Relaxed surfaces of BaCaO2 (R-3m)

Miller indices refer to the conventional cell with roughly a = 3.6 Å, c = 17.8 Å. A slab's termination, or an adsorbate's site, needn't be the most stable one. Unless it was free, the lattice is the bulk crystal's, which may come from another functional.

A (10-14) slab (6 Ba, 6 Ca and 12 O atoms), relaxed in r2SCAN:
24
Lattice="3.6333 0 0 0 7.364 0 0 0 28.9381" pbc="T T F"
Ba 1.817 1.901 7.809
O 0 3.957 8.059
Ca 1.817 5.683 8.205
O 0 7.337 8.159
Ca 0 0.127 10.543
O 1.817 1.775 10.503
O 1.817 5.793 10.5
Ba 0 3.703 10.588
O 0 0.236 13.068
Ba 1.817 5.603 13.132
Ca 1.817 1.896 13.231
O 0 3.582 13.32
O 1.817 1.989 15.618
Ca 0 3.676 15.707
Ba 0 7.332 15.806
O 1.817 5.335 15.87
Ba 1.817 1.868 18.35
O 0 3.796 18.435
Ca 1.817 5.444 18.395
O 0 7.142 18.438
Ca 0 7.252 20.733
O 1.817 5.598 20.779
O 1.817 1.614 20.879
Ba 0 3.67 21.13

A (10-11) slab (10 Ba, 10 Ca and 20 O atoms), relaxed in r2SCAN:
40
Lattice="6.4052 0 0 2.061 6.9683 0 0 0 31.3018" pbc="T T F"
Ba 2.756 6.786 7.661
O 2.449 0.992 8.812
O 3.612 4.821 8.797
Ca 4.23 2.583 9.532
O 5.485 0.271 9.628
Ca 5.392 5.995 9.713
O 6.15 3.849 10.417
Ba 1.004 1.621 10.835
Ba 2.059 5.032 10.828
O 3.381 2.742 11.698
O 4.454 6.316 11.818
Ca 5.272 4.112 12.585
Ca 4.198 0.659 12.756
O 6.15 1.932 13.376
O 7.217 5.484 13.364
Ba 2.029 3.195 14.043
Ba 3.075 6.66 14.069
O 3.319 0.925 14.883
O 4.344 4.382 14.851
Ca 5.264 2.232 15.651
Ca 6.294 5.716 15.651
O 7.208 3.539 16.419
O 6.183 0.082 16.45
Ba 3.108 4.773 17.232
Ba 2.093 1.269 17.259
O 4.377 2.533 17.925
O 5.371 5.949 17.937
Ca 6.329 3.805 18.546
Ca 5.255 0.352 18.717
O 1.729 5.116 19.484
O 0.741 1.722 19.604
Ba 3.118 2.843 20.467
Ba 4.124 6.4 20.474
O 4.377 0.615 20.885
Ca 7.196 5.437 21.589
O 5.042 4.193 21.673
Ca 6.297 1.881 21.769
O 1.673 3.473 22.489
O 2.571 6.612 22.505
Ba 3.427 4.646 23.641
